Relaxed structures: amorphous SiO2/HfO2 with an oxide layer of 75% Ba and 25% Bi

Each slab has the added oxide between SiO2 below and HfO2 above. Learned potentials melted, quenched and relaxed it. DFT then relaxed only its middle, for up to 12 steps.

A slab (Ba6Bi2Hf24O105Si24), relaxed in r2SCAN:
161
Lattice="10.5 0 0 0 10.5 0 0 0 31" pbc="T T F"
O 4.485 0.013 5.409
O 4.401 7.62 5.471
O 4.502 2.638 5.955
O 2.312 8.982 6.049
Si 3.951 9.093 6.008
O 3.802 5.15 6.151
Si 5.057 1.201 6.406
O 6.688 1.162 6.571
O 2.048 3.235 6.783
Si 3.596 3.694 6.799
Si 4.222 6.594 6.752
O 0.42 6.954 7.186
Si 1.615 8.083 7.258
O 10.227 4.294 7.408
O 8.996 0.065 7.458
O 5.656 6.439 7.494
O 4.698 9.013 7.471
O 8.428 6.353 7.684
O 2.917 7.122 7.667
Si 7.608 0.792 7.887
O 4.47 0.941 7.923
Si 0.862 3.185 7.883
Si 9.959 5.845 7.925
O 0.477 1.61 8.066
O 0.916 9.347 8.059
Si 10.395 0.1 8.32
O 4.059 3.789 8.347
Si 6.963 6.134 8.386
Si 5.059 10.08 8.619
O 6.933 4.547 8.677
O 8.03 2.126 8.758
O 6.671 10.283 8.786
O 1.39 3.783 9.31
O 10.266 5.854 9.513
Si 7.176 3.253 9.603
O 6.774 6.871 9.782
O 5.754 2.547 9.857
Si 4.252 3.16 9.877
O 9.776 10.465 9.906
O 4.83 9.368 10.047
Ba 4.2 6.78 10.097
O 3.354 1.81 10.193
Si 0.829 4.916 10.342
O 4.136 4.295 10.999
O 1.942 5.84 10.978
O 7.755 3.796 11.057
O 7.433 9.495 11.085
Si 8.711 0.018 11.173
O 2.534 9.961 11.284
O 7.892 1.385 11.393
Si 5.833 9.618 11.427
Si 3.472 0.824 11.462
O 0.056 4.081 11.453
O 5.037 0.486 11.852
Ba 7.473 6.417 12.251
Si 7.866 2.708 12.352
O 3.172 7.545 12.358
O 5.657 8.445 12.478
Si 2.326 8.866 12.505
O 9.392 10.218 12.612
O 2.811 1.605 12.72
Bi 3.116 5.285 12.915
Si 10.413 3.826 13.038
O 0.798 8.623 12.95
O 9.355 2.595 13.066
O 5.077 6.001 13.408
O 6.85 2.963 13.526
O 9.567 5.161 13.562
O 3.025 9.697 13.762
Si 10.382 9.698 13.776
O 1.244 3.657 13.87
Si 2.468 0.728 14.024
O 0.863 0.482 14.253
Hf 4.693 7.975 14.35
O 2.964 7.186 15.03
O 5.396 9.979 15
O 9.638 9.14 15.068
Si 9.472 5.249 15.217
O 3.273 1.329 15.279
O 8.354 6.38 15.529
Ba 8.085 1.476 15.652
O 9.234 3.806 15.829
Ba 5.906 4.752 15.827
O 0.339 5.972 15.784
O 5.704 7.256 15.769
Si 4.548 0.435 15.996
Ba 1.232 3.074 16.438
O 5.533 1.516 16.705
O 3.3 4.85 16.703
Hf 2.147 6.49 16.68
Hf 9.521 7.652 16.704
O 3.732 9.911 16.946
O 0.945 8.18 17.182
Bi 1.519 10.2 17.292
O 10.186 0.985 17.777
Ba 6.006 8.756 17.772
O 8.709 8.831 18.031
O 7.819 2.41 18.109
O 1.248 5.032 18.276
O 9.432 6.353 18.305
O 3.092 6.922 18.439
O 5.206 4.093 18.472
Hf 5.956 2.266 18.741
O 2.558 2.8 18.707
Hf 3.328 4.695 18.834
O 4.529 0.889 19.249
Hf 8.956 1.099 19.311
O 2.02 10.023 19.331
O 7.053 0.256 19.401
Hf 10.211 4.722 19.534
O 6.979 7.179 19.773
Hf 9.008 7.756 19.83
O 4.573 8.742 19.905
Hf 2.483 8.131 20.035
Hf 2.777 1.42 20.098
O 9.576 2.833 20.271
O 0.588 7.65 20.346
O 3.758 5.728 20.67
O 9.506 10.178 20.657
O 6.115 2.287 20.797
O 9.235 5.833 20.812
Hf 5.614 0.047 20.857
Hf 5.38 7.176 20.896
O 1.053 4.338 21.007
O 3.612 2.999 21.328
O 1.246 1.357 21.447
O 3.73 0.397 21.68
O 6.219 8.865 21.799
O 8.898 8.054 21.89
O 3.103 8.098 21.951
Hf 0.016 2.836 22.229
Hf 2.714 4.61 22.314
Hf 5.325 2.767 22.628
Hf 10.094 6.375 22.642
Hf 9.941 9.797 22.645
O 6 6.504 22.69
O 6.155 0.759 22.797
O 1.611 6.129 22.942
Hf 2.514 1.038 23.177
O 9.704 4.463 23.224
O 9.662 1.295 23.32
O 1.762 2.966 23.349
Hf 7.376 8.081 23.259
O 7.184 3.17 23.515
O 4.396 4.59 23.451
O 1.229 10.093 23.481
O 0.142 8.004 23.729
Hf 2.233 8.162 23.732
O 8.319 9.761 23.876
O 4.23 1.781 24.001
O 8.44 6.503 23.965
Hf 7.952 1.419 24.435
O 3.35 9.895 24.433
Hf 5.27 10.346 24.414
Hf 5.037 6.303 24.474
Hf 8.076 4.546 24.65
O 5.835 8.374 24.585
O 3.283 7.035 24.977
O 6.422 5.305 25.448
O 6.51 0.727 25.605
O 8.675 2.89 25.554

A slab (Ba6Bi2Hf24O105Si24), relaxed in r2SCAN:
161
Lattice="10.5 0 0 0 10.5 0 0 0 30" pbc="T T F"
O 0.985 2.749 5.386
O 1.237 5.369 5.512
O 4.037 5.784 5.584
O 2.299 7.861 5.738
O 2.121 0.061 5.76
O 10.129 0.573 5.761
O 9.185 4.072 5.968
Si 1.067 1.28 6.095
O 7.373 2.01 6.148
Si 0.334 4.105 6.083
O 6.572 4.59 6.072
Si 2.515 6.272 6.061
O 6.233 7.219 6.131
O 8.583 8.67 6.065
Si 5.492 5.781 6.397
Si 7.741 3.559 6.599
Si 1.964 9.177 6.635
O 6.373 9.893 6.605
Si 9.562 9.841 6.673
Si 7.108 8.425 6.764
Si 7.122 0.737 7.163
O 0.416 9.106 7.185
O 8.574 0.166 7.69
O 1.441 1.63 7.664
O 0.587 4.054 7.684
O 2.531 6.176 7.678
O 5.068 5.57 7.958
O 2.905 9.26 7.961
O 3.155 3.699 8.228
O 7.752 3.458 8.255
O 7.347 8.009 8.323
O 6.284 1.317 8.419
Si 1.657 3.068 8.4
Si 3.575 5.255 8.512
Si 7.265 2.378 9.332
Si 2.576 9.79 9.488
O 7.802 5.814 9.697
Si 8.008 7.434 9.737
O 9.579 7.933 9.694
O 0.981 9.843 9.691
O 3.287 0.727 9.856
O 1.134 2.845 9.874
O 8.196 1.274 10.039
O 3.409 5.461 10.109
O 6.833 3.354 10.519
Si 10.447 8.967 10.577
O 3.166 8.779 10.653
Ba 5.977 9.973 10.738
O 4.117 3.061 10.813
Si 7.137 4.928 10.889
O 7.337 8.025 11.053
Si 3.361 1.696 11.209
O 5.628 5.386 11.248
Si 4.165 4.629 11.32
O 9.542 10.017 11.397
Si 0.783 2.908 11.473
Si 8.803 0.989 11.551
O 0.803 8.178 11.717
O 9.905 2.113 11.814
O 1.987 1.896 11.998
O 0.839 4.368 11.993
O 8.108 5.032 12.142
Si 2.385 8.397 12.1
O 4.33 0.863 12.243
O 7.603 0.698 12.542
O 3.835 4.653 12.888
O 2.959 7.169 12.878
O 2.451 9.739 13.048
Si 3.735 0.073 13.585
Si 8.242 5.044 13.772
Bi 4.988 6.371 13.829
Ba 8.7 8.845 13.802
O 4.952 9.559 13.978
Ba 1.36 5.293 14.102
O 9.019 3.7 14.223
O 9.051 6.33 14.298
O 6.706 4.956 14.381
O 3.557 1.145 14.727
Ba 5.981 2.422 15.029
O 1.125 2.886 15.17
O 6.506 7.904 15.174
O 9.065 0.726 15.492
Si 5.512 9.136 15.515
O 3.948 5.97 15.637
Hf 9.637 2.569 15.739
O 6.448 10.363 16.04
Bi 2.331 1.766 16.45
O 4.234 8.728 16.416
O 7.948 3.259 16.729
O 9.8 8.847 16.674
O 4.009 2.994 16.791
Ba 7.556 6.136 16.862
Hf 8.226 10.129 17.061
Hf 3.853 6.934 17.363
O 0.024 2.763 17.527
O 7.511 8.679 18.207
O 5.527 7.024 18.263
O 2.114 7.604 18.338
Hf 0.151 8.151 18.308
O 9.617 6.529 18.432
O 8.513 0.997 18.458
O 5.85 1.796 18.541
Hf 7.572 2.998 18.673
O 6.128 4.326 18.692
O 2.416 2.441 18.849
Hf 4.344 3.322 18.765
O 3.374 5.253 18.772
Hf 0.622 3.158 19.336
O 10.43 9.734 19.428
O 9.057 4.073 19.576
Hf 6.296 8.173 19.739
O 4.948 9.707 19.692
Ba 2.476 10.398 20.06
Hf 2.414 6.341 20.22
Hf 5.888 0.816 20.304
O 0.931 4.865 20.271
Hf 9.471 5.883 20.325
Hf 9.095 0.397 20.36
O 0.586 7.337 20.634
O 7.433 9.834 20.589
O 0.298 1.755 20.658
O 7.643 1.987 20.681
O 4.333 2.114 20.663
O 7.764 7.037 20.665
O 4.017 7.36 20.75
O 2.359 0.765 22.398
O 5.868 0.769 22.395
O 9.369 0.768 22.391
O 2.357 6.017 22.399
O 5.866 6.022 22.395
O 9.364 6.021 22.402
O 2.362 3.289 22.597
O 5.864 3.293 22.587
O 9.363 3.296 22.589
O 2.372 8.542 22.594
O 5.871 8.545 22.586
O 9.374 8.543 22.594
Hf 0.611 2.175 22.88
Hf 4.114 2.178 22.883
Hf 7.616 2.177 22.876
Hf 0.621 7.426 22.888
Hf 4.121 7.429 22.881
Hf 7.62 7.428 22.882
Hf 2.363 4.761 23.983
Hf 5.866 4.763 23.977
Hf 9.363 4.761 23.982
Hf 2.372 10.011 23.983
Hf 5.873 10.011 23.978
Hf 9.374 10.014 23.978
O 7.625 0.802 24.346
O 4.113 6.052 24.349
O 0.615 0.8 24.352
O 4.117 0.802 24.351
O 0.609 3.609 24.409
O 4.117 3.613 24.408
O 7.612 3.612 24.405
O 0.615 6.05 24.359
O 7.612 6.054 24.355
O 0.625 8.858 24.415
O 4.127 8.861 24.409
O 7.62 8.861 24.407

A slab (Ba6Bi2Hf24O105Si24), relaxed in r2SCAN:
161
Lattice="10.5 0 0 0 10.5 0 0 0 30" pbc="T T F"
O 5.09 1.649 5.414
O 2.459 2.173 5.429
O 3.092 10.142 5.396
O 7.808 2.2 5.679
O 2.63 7.328 5.703
Si 3.602 1.123 5.899
O 6.095 4.151 5.94
O 10.441 2.784 5.994
Si 6.279 2.517 6.131
O 2.141 4.635 6.087
O 0.182 6.115 6.149
O 9.418 0.23 6.157
Si 3.26 8.761 6.247
Si 1.507 3.139 6.326
Si 9.194 1.832 6.455
Si 1.749 6.162 6.479
O 4.846 8.746 6.47
O 8.343 5.433 6.586
O 9.32 8.074 6.714
Si 6.777 5.261 6.931
O 6.265 6.781 6.886
O 7.219 9.412 7.009
Si 9.443 6.507 7.085
Si 8.832 9.543 7.11
Si 6.088 8.315 7.376
O 3.617 1.126 7.53
O 6.202 2.205 7.729
O 2.619 8.9 7.724
O 1.699 2.822 7.921
O 8.988 1.961 8.08
O 1.749 6.509 8.087
O 6.53 4.688 8.431
Si 3.077 2.262 8.557
O 9.324 9.931 8.608
O 4.138 3.494 8.657
O 9.465 6.393 8.717
Si 5.746 3.326 8.808
Si 2.61 7.685 8.799
O 5.972 8.357 9.009
O 3.969 6.852 9.113
Si 9.431 0.914 9.306
O 0.411 1.235 9.876
O 2.962 1.657 10.021
Si 5.232 7.33 10.042
O 1.699 8.187 10.065
Si 9.623 5.755 10.19
O 6.215 3.248 10.351
O 0.285 4.645 10.421
O 8.488 0.854 10.646
O 5.889 5.977 10.586
O 8.256 5.087 10.732
Si 1.633 1.35 10.955
Si 6.727 4.675 11.095
O 10.029 6.973 11.179
Si 0.601 8.22 11.273
O 7.414 9.023 11.322
O 4.913 8.21 11.366
O 10.086 9.466 11.437
Si 8.594 10.085 11.716
O 1.55 2.785 11.774
O 2.045 0.195 11.906
Si 0.694 4.146 11.931
Si 6.059 8.949 12.269
Ba 4.723 2.223 12.411
O 6.477 4.361 12.619
O 1.68 5.239 12.681
O 1.416 7.924 12.656
O 5.599 10.391 12.822
O 9.928 3.952 12.889
O 8.369 10.452 13.277
Si 1.395 6.578 13.601
O 6.536 8.211 13.646
Ba 8.077 6.038 13.771
Bi 9.335 2.346 14.282
Ba 2.353 10.073 14.279
O 0.078 6.506 14.477
O 2.716 6.747 14.545
O 0.639 1.467 14.599
O 3.863 1.937 14.717
Hf 6.831 10.028 14.726
Ba 1.908 3.469 15.432
O 6.698 1.474 15.474
O 4.962 9.96 15.586
O 9.662 3.613 15.942
Si 3.1 6.957 16.128
O 4.668 6.585 16.248
Hf 4.862 1.251 16.265
O 7.593 5.934 16.333
O 7.882 9.431 16.323
O 2.637 8.414 16.619
O 2.352 5.774 17.011
Ba 10.012 6.198 16.958
O 3.265 2.049 17.34
Hf 6.106 6.099 17.442
Ba 8.013 2.582 17.717
O 5.915 0.522 18.247
Hf 7.631 9.409 18.248
O 6.068 4.299 18.347
O 6.424 7.75 18.545
O 0.758 1.007 18.63
O 0.961 4.109 18.66
Bi 2.272 9.453 18.674
O 9.183 8.299 18.823
O 1.349 7.455 18.904
Hf 2.259 2.351 19.009
Hf 2.365 5.621 19.048
O 8.564 0.368 19.158
O 4.247 6.292 19.362
O 3.385 3.909 19.735
O 9.327 5.821 19.787
O 4.09 9.182 19.821
O 3.386 1.081 19.966
Hf 5.247 0.543 20.148
O 9.064 2.679 20.128
Hf 10.133 0.875 20.236
Hf 5.305 4.252 20.204
Hf 10.33 7.546 20.236
Hf 5.408 7.707 20.32
Hf 10.248 4.178 20.355
O 6.042 2.423 20.66
O 6.509 9.441 20.746
O 0.733 9.475 20.652
O 1.058 2.454 20.816
O 1.237 5.847 20.803
O 6.359 5.897 20.854
O 5.12 0.678 22.424
O 10.371 0.683 22.412
O 5.116 4.173 22.426
O 10.366 4.179 22.413
O 5.117 7.669 22.425
O 10.368 7.68 22.414
O 2.4 0.678 22.608
O 7.649 0.676 22.618
O 2.396 4.182 22.61
O 7.643 4.173 22.626
O 2.398 7.68 22.61
O 7.646 7.675 22.621
Hf 1.282 2.429 22.891
Hf 6.532 2.423 22.913
Hf 1.281 5.93 22.894
Hf 6.532 5.924 22.912
Hf 1.283 9.43 22.894
Hf 6.535 9.425 22.908
Hf 3.866 0.676 24.005
Hf 9.124 0.677 24.003
Hf 3.865 4.177 24.006
Hf 9.123 4.174 24.005
Hf 3.865 7.676 24.006
Hf 9.122 7.676 24.004
O 2.719 2.429 24.421
O 5.162 2.423 24.385
O 7.976 2.423 24.438
O 10.419 2.429 24.37
O 2.719 5.93 24.425
O 5.162 5.922 24.385
O 7.977 5.927 24.434
O 10.418 5.927 24.371
O 2.718 9.428 24.428
O 5.161 9.426 24.375
O 7.975 9.428 24.434
O 10.417 9.432 24.369

A slab (Ba6Bi2Hf24O105Si24), relaxed in r2SCAN:
161
Lattice="10.5 0 0 0 10.5 0 0 0 30" pbc="T T F"
O 4.387 8.602 5.364
O 2.157 7.042 5.504
O 7.006 9.18 5.529
O 1.742 9.541 5.582
O 4.971 0.527 5.774
O 9.665 8.575 5.791
Si 2.89 8.423 5.939
Si 5.517 9.542 6.081
O 5.868 2.868 6.218
O 2.182 4.626 6.244
O 10.315 5.756 6.184
O 10.125 0.453 6.312
O 7.888 6.806 6.288
O 8.047 4.34 6.388
Si 8.16 8.385 6.363
Si 0.329 9.527 6.402
O 3.144 2.26 6.527
Si 1.388 6 6.481
Si 4.702 1.822 6.685
O 0.4 2.81 6.702
Si 8.85 5.644 6.852
Si 1.938 3.24 7.006
Si 7.188 3.207 7.11
Si 9.874 1.693 7.283
O 8.286 2.009 7.266
O 3.113 8.473 7.556
O 5.635 9.435 7.694
O 0.643 9.047 7.939
O 1.496 6.551 8.013
O 8.072 8.752 7.957
O 4.987 1.571 8.278
O 8.966 5.626 8.476
Si 1.843 8.073 8.48
O 1.97 3.516 8.591
O 6.578 3.609 8.58
O 10.328 1.296 8.768
Si 6.776 9.222 8.821
O 7.316 0.173 9.317
Si 5.492 2.643 9.395
O 9.825 3.635 9.857
Si 9.454 5.225 9.962
O 2.096 8.516 9.997
O 4.095 3.143 10.075
O 6.556 8.31 10.124
Si 10.261 2.129 10.156
Si 2.421 3.304 10.161
O 0.089 6.211 10.491
Si 7.435 0.897 10.74
O 1.322 2.136 10.683
O 6.377 2.128 10.677
O 9.011 1.359 11.002
O 8.206 5.319 11.022
O 4.44 9.243 11.221
O 2.378 4.406 11.317
Ba 9.428 8.448 11.428
Si 2.987 8.522 11.37
Si 5.984 8.877 11.606
O 3.082 6.997 11.817
O 6.895 10.28 11.804
O 2.143 9.399 12.444
Ba 4.938 5.296 12.621
Bi 1.358 5.812 12.569
Si 8.552 5.18 12.65
O 6.234 7.829 12.745
O 9.604 3.907 12.889
O 9.169 6.572 13.153
O 7.224 4.658 13.392
O 9.112 9.59 13.589
Bi 8.264 2.476 13.783
Si 2.582 9.707 14.017
O 2.761 5.541 14.157
O 3.371 0.551 14.338
O 9.996 1.427 14.559
O 3.337 8.43 14.7
O 1.094 9.801 14.72
Si 9.986 10.291 14.719
Ba 7.829 7.603 15.165
Ba 1.857 2.711 15.4
O 4.768 4.958 15.53
O 0.067 4.907 15.598
O 7.758 3.205 15.689
Hf 3.467 6.607 15.755
O 1.239 7.344 16.016
O 9.634 9.663 16.179
Ba 4.713 10.293 16.467
Si 0.745 5.933 16.644
O 5.106 7.48 16.606
Hf 5.979 4.103 16.818
O 7.319 5.614 16.888
Hf 9.072 4.087 16.965
Hf 1.07 9.238 16.961
O 1.587 0.633 17.083
O 2.242 5.461 17.194
O 10.416 2.735 17.277
O 5.426 2.262 17.439
O 10.055 5.954 17.771
O 2.966 8.898 17.877
O 2.881 2.836 18.015
O 7.666 8.149 18.123
O 7.784 3.533 18.382
O 4.881 4.984 18.436
Hf 6.057 6.928 18.361
O 0.221 8.471 18.584
Hf 1.078 1.825 18.685
Hf 2.867 4.609 19.119
Hf 9.08 7.212 19.193
O 4.988 0.288 19.346
Hf 4.586 2.2 19.296
O 10.14 0.631 19.459
O 0.842 3.73 19.569
O 7.363 6.086 19.674
Hf 3.648 9.276 19.725
O 2.198 0.373 19.818
O 5.147 7.956 19.776
Ba 7.692 0.479 20.065
Hf 7.74 4.168 20.271
Hf 0.594 9.594 20.296
O 3.186 3.13 20.438
O 1.855 5.748 20.428
O 6.081 2.887 20.538
O 9.609 5.572 20.485
Si 0.53 4.856 20.698
O 2.202 8.388 20.747
O 9.34 8.484 20.722
O 9.158 2.94 20.823
O 0.578 4.336 22.364
O 4.079 4.337 22.365
O 7.58 4.333 22.364
O 0.586 9.587 22.36
O 4.085 9.582 22.36
O 7.58 9.585 22.363
O 0.579 1.811 22.558
O 4.082 1.808 22.551
O 7.577 1.808 22.555
O 0.576 7.059 22.558
O 4.079 7.057 22.561
O 7.583 7.055 22.552
Hf 2.33 2.926 22.844
Hf 5.828 2.928 22.846
Hf 9.328 2.925 22.846
Hf 2.329 8.173 22.843
Hf 5.832 8.174 22.845
Hf 9.329 8.175 22.843
Hf 0.581 0.338 23.944
Hf 4.082 0.338 23.942
Hf 7.578 0.34 23.946
Hf 0.575 5.588 23.949
Hf 7.58 5.589 23.948
Hf 4.076 5.587 23.951
O 2.327 4.292 24.32
O 5.826 4.295 24.321
O 9.327 4.295 24.319
O 2.334 9.542 24.315
O 5.833 9.545 24.317
O 9.333 9.548 24.311
O 2.333 1.484 24.367
O 5.827 1.489 24.374
O 9.327 1.488 24.373
O 2.323 6.734 24.373
O 5.832 6.737 24.372
O 9.325 6.74 24.379

A slab (Ba6Bi2Hf24O105Si24), relaxed in r2SCAN:
161
Lattice="10.5 0 0 0 10.5 0 0 0 30" pbc="T T F"
O 2.104 0.169 5.55
O 1.002 2.716 5.487
O 2.278 7.878 5.509
O 9.487 4.816 5.604
O 1.642 5.239 5.616
O 3.65 2.209 5.752
O 10.461 9.365 5.812
Si 0.465 4.179 6.029
Si 2.14 1.703 6.102
Si 1.547 9.244 6.091
O 4.192 6.049 6.194
Si 2.596 6.413 6.214
O 9.032 7.354 6.195
O 7.857 9.764 6.158
O 6.905 5.936 6.252
O 5.622 3.816 6.351
O 6.033 1.217 6.524
Si 8.516 5.862 6.465
Si 9.152 8.893 6.623
Si 4.952 2.414 6.7
Si 5.515 5.344 6.867
Si 6.982 0.121 7.226
O 0.287 3.91 7.619
O 2.01 1.713 7.738
O 1.738 9.137 7.694
O 2.138 6.531 7.769
O 8.753 5.523 8.029
O 6.092 9.52 8.056
O 8.085 0.843 8.21
O 4.447 2.524 8.25
O 9.304 9.105 8.259
O 5.449 5.414 8.503
O 3.814 0.083 8.618
Si 2.284 7.912 8.591
Si 9.769 4.477 8.72
Si 3.244 1.565 8.78
O 3.886 8.082 8.84
Si 4.805 9.402 9.027
Si 9.093 10.437 9.175
O 9.092 3.24 9.477
O 10.426 0.617 9.623
O 0.223 5.241 9.795
O 1.293 7.709 9.88
O 6.569 3.539 10.01
Si 5.743 4.931 9.987
O 2.955 2.173 10.277
O 8.148 10.034 10.477
Si 0.327 6.627 10.636
O 5.192 9.49 10.601
Si 8.002 3.291 10.666
O 6.621 6.106 10.691
O 4.405 4.514 10.812
O 9.239 7.003 10.892
Si 3.468 3.32 11.36
Ba 0.407 1.942 11.54
O 8.103 1.971 11.533
Si 8.03 6.121 11.534
O 8.437 4.535 11.619
Si 8.122 0.345 11.877
O 2.147 4.054 11.899
O 1.002 6.393 12.083
Si 5.388 9.666 12.185
O 6.646 0.13 12.556
O 4.115 2.481 12.608
O 9.366 0.144 12.821
O 4.092 10.348 12.881
Si 1.647 5.215 13.014
O 7.729 6.589 13.031
O 5.679 8.296 12.983
O 1.894 1.208 13.531
Si 3.481 1.216 13.552
O 0.436 4.455 13.778
O 2.818 5.725 13.955
Si 6.734 7.5 13.978
Ba 4.86 4.215 14.77
O 7.734 8.457 14.822
O 4.078 1.397 15.047
O 5.893 6.587 14.99
Bi 0.55 2.829 15.13
Ba 10.199 9.763 15.07
Ba 6.248 10.366 15.578
O 8.428 1.112 15.856
O 2.356 3.261 16.051
Ba 3.153 7.025 16.206
O 9.664 3.987 16.44
O 6.648 3.619 16.524
Ba 8.423 6.323 16.456
O 0.459 7.673 16.671
O 1.197 0.696 16.852
Hf 2.982 1.537 16.994
Hf 8.305 2.61 17.004
O 4.439 5.174 17.187
O 4.422 0.078 17.449
Hf 5.622 4.238 18.31
O 4.422 2.446 18.421
O 9.677 2.191 18.539
O 7.079 5.61 18.541
O 6.983 9.842 18.501
O 2.051 6.207 18.598
Hf 0.619 7.753 18.597
O 7.039 2.312 18.686
O 1.889 9.435 18.718
O 1.924 2.197 18.787
Bi 0.501 4.27 18.82
O 9.764 9.275 18.933
Hf 5.639 0.754 18.951
O 9.708 6.354 19.031
Hf 0.468 0.559 19.064
O 4.269 4.412 20.025
O 4.189 7.761 20.046
Hf 8.113 9.543 20.134
Hf 8.108 5.784 20.223
O 4.167 0.629 20.322
Hf 8.341 2.406 20.308
Hf 3.215 2.606 20.251
O 9.461 4.118 20.311
Hf 3.132 6.109 20.28
Hf 3.042 9.371 20.337
O 9.431 0.68 20.497
O 6.874 0.684 20.734
O 1.791 4.17 20.677
O 1.65 7.696 20.75
O 7.427 7.685 20.66
O 1.624 0.592 20.751
O 6.972 4.098 20.754
O 2.875 2.425 22.384
O 8.122 2.421 22.372
O 2.878 5.923 22.39
O 8.125 5.928 22.374
O 2.875 9.418 22.383
O 8.123 9.42 22.378
O 0.35 2.424 22.573
O 5.595 2.414 22.572
O 0.351 5.92 22.578
O 5.6 5.917 22.581
O 0.35 9.422 22.572
O 5.599 9.414 22.578
Hf 1.466 0.671 22.863
Hf 6.712 0.666 22.861
Hf 1.468 4.172 22.872
Hf 6.711 4.166 22.855
Hf 1.469 7.671 22.869
Hf 6.717 7.667 22.866
Hf 4.131 2.413 23.968
Hf 9.378 2.421 23.957
Hf 4.134 5.914 23.974
Hf 9.378 5.92 23.96
Hf 4.131 9.413 23.969
Hf 9.381 9.421 23.96
O 2.839 0.67 24.335
O 8.087 0.677 24.329
O 2.839 4.166 24.347
O 8.086 4.173 24.323
O 2.839 7.673 24.345
O 8.088 7.672 24.339
O 0.028 0.671 24.386
O 5.282 0.663 24.393
O 0.026 4.17 24.393
O 5.282 4.16 24.391
O 0.028 7.673 24.387
O 5.282 7.663 24.396

A slab (Ba6Bi2Hf24O105Si24), relaxed in r2SCAN:
161
Lattice="10.5 0 0 0 10.5 0 0 0 30" pbc="T T F"
O 3.56 4.599 5.327
O 1.228 3.155 5.53
O 6.222 5.467 5.582
O 5.62 2.829 5.654
O 1.014 5.761 5.68
O 0.452 0.403 5.925
O 6.392 0.08 6.038
Si 5.069 4.354 5.974
Si 2.032 4.522 5.979
O 8.871 6.285 5.995
O 6.923 8.059 6.103
O 0.21 8.219 6.185
Si 7.275 6.494 6.336
Si 0.953 1.858 6.491
Si 10.4 6.647 6.481
Si 6.131 1.59 6.606
Si 7.186 9.444 6.917
Si 10.399 9.663 6.858
O 8.786 9.761 7.028
O 2.431 1.623 7.101
O 7.603 1.926 7.165
O 10.278 2.245 7.545
O 4.848 4.446 7.581
O 2.263 4.556 7.591
O 5.017 1.381 7.759
O 8.531 4.134 7.921
O 7.056 6.276 7.928
Si 8.781 2.547 8.053
O 0.083 6.417 8.092
Si 3.51 1.493 8.293
O 0.661 9.747 8.303
Si 3.548 4.322 8.55
O 6.623 9.384 8.453
Si 7.683 5.137 8.859
O 3.064 0.186 9.102
O 3.448 2.837 9.197
Si 1.608 10.165 9.59
O 8.738 2.097 9.655
Si 10.295 6.353 9.665
O 6.578 4.431 9.794
O 3.694 5.347 9.775
O 8.853 5.666 9.864
Si 6.115 9.182 10.027
O 1.182 5.706 10.136
O 4.609 8.614 10.183
O 2.025 8.739 10.266
O 0.757 0.63 10.467
Ba 9.072 9.976 10.575
O 7.087 7.993 10.657
O 6.444 0.023 10.812
O 10.141 7.572 10.752
Si 2.586 5.668 10.886
O 10.486 3.564 11.014
Si 9.157 2.668 11.151
Si 3.342 8.52 11.181
Si 6.555 4.267 11.439
O 3.12 6.96 11.694
O 7.964 3.515 11.781
O 2.269 4.551 12.039
O 5.361 3.497 12.122
O 6.669 5.773 12.062
Si 6.951 7.378 12.195
O 9.407 1.516 12.315
Si 0.671 4.292 12.289
Si 10.057 7.258 12.392
O 3.347 9.497 12.464
O 10.444 5.701 12.632
O 8.506 7.504 12.81
Ba 5.419 0.917 12.953
O 5.886 8.034 13.098
O 0.47 8.314 13.156
O 1.243 0.734 13.431
O 0.445 3.264 13.514
Si 10.46 1.665 13.611
Ba 4.415 5.508 13.736
Bi 1.986 9.422 14.144
O 7.271 0.919 14.944
O 9.862 1.519 15.086
O 3.119 3.977 15.228
O 0.539 5.939 15.61
O 5.856 6.239 15.659
O 4.993 10.044 15.653
O 3.235 7.444 15.775
Bi 1.235 3.826 15.908
Ba 8.412 6.567 15.979
Si 6.562 10.376 15.962
O 7.13 8.838 16.076
Hf 5.19 7.953 16.261
Hf 8.63 1.662 16.683
Hf 1.657 7.029 16.876
O 0.952 8.923 16.98
O 8.569 3.551 17.087
O 6.985 0.661 17.358
Ba 4.614 4.409 17.474
O 1.933 4.928 17.551
O 2.052 1.382 18.13
O 7.065 5.738 18.163
O 5.301 7.747 18.182
O 9.713 0.956 18.299
Hf 1.01 10.231 18.52
O 9.929 6.209 18.657
O 2.304 6.902 18.789
O 4.819 2.325 18.886
Hf 8.518 4.655 18.912
Hf 1.295 5 19.454
O 2.813 9.778 19.547
Ba 5.966 10.097 19.498
O 10.267 3.683 19.628
O 7.721 3.02 19.79
Hf 6.203 6.712 19.792
O 7.717 8.188 19.811
Hf 2.847 1.768 19.922
O 0.377 8.844 19.91
O 2.642 3.72 19.991
O 5.454 4.786 20.071
Hf 9.505 1.826 20.267
Hf 9.489 7.477 20.29
Hf 2.56 7.991 20.408
Hf 5.832 2.929 20.453
O 0.888 1.073 20.63
O 8.063 5.838 20.714
O 4.378 7.202 20.655
O 7.989 0.753 20.867
O 4.503 1.169 20.944
O 0.947 6.385 20.889
O 2.651 2.23 22.467
O 6.153 2.233 22.464
O 9.645 2.236 22.468
O 2.667 7.479 22.46
O 6.16 7.482 22.46
O 9.653 7.484 22.466
O 2.659 4.952 22.659
O 6.159 4.954 22.662
O 9.659 4.957 22.669
O 2.656 10.204 22.656
O 6.16 10.207 22.655
O 9.658 10.206 22.658
Hf 0.906 0.82 22.949
Hf 4.407 0.821 22.944
Hf 7.907 0.825 22.947
Hf 0.911 6.067 22.949
Hf 4.411 6.07 22.946
Hf 7.907 6.073 22.952
Hf 2.661 8.732 24.044
Hf 6.16 8.735 24.044
Hf 9.658 8.736 24.049
Hf 2.657 3.483 24.052
Hf 6.156 3.484 24.052
Hf 9.655 3.484 24.056
O 0.901 2.188 24.422
O 4.406 2.19 24.419
O 7.9 2.191 24.424
O 0.916 7.438 24.416
O 4.415 7.441 24.417
O 7.905 7.443 24.424
O 0.911 4.63 24.482
O 4.405 4.633 24.477
O 7.906 4.635 24.481
O 0.909 9.879 24.475
O 4.408 9.883 24.469
O 7.91 9.885 24.472
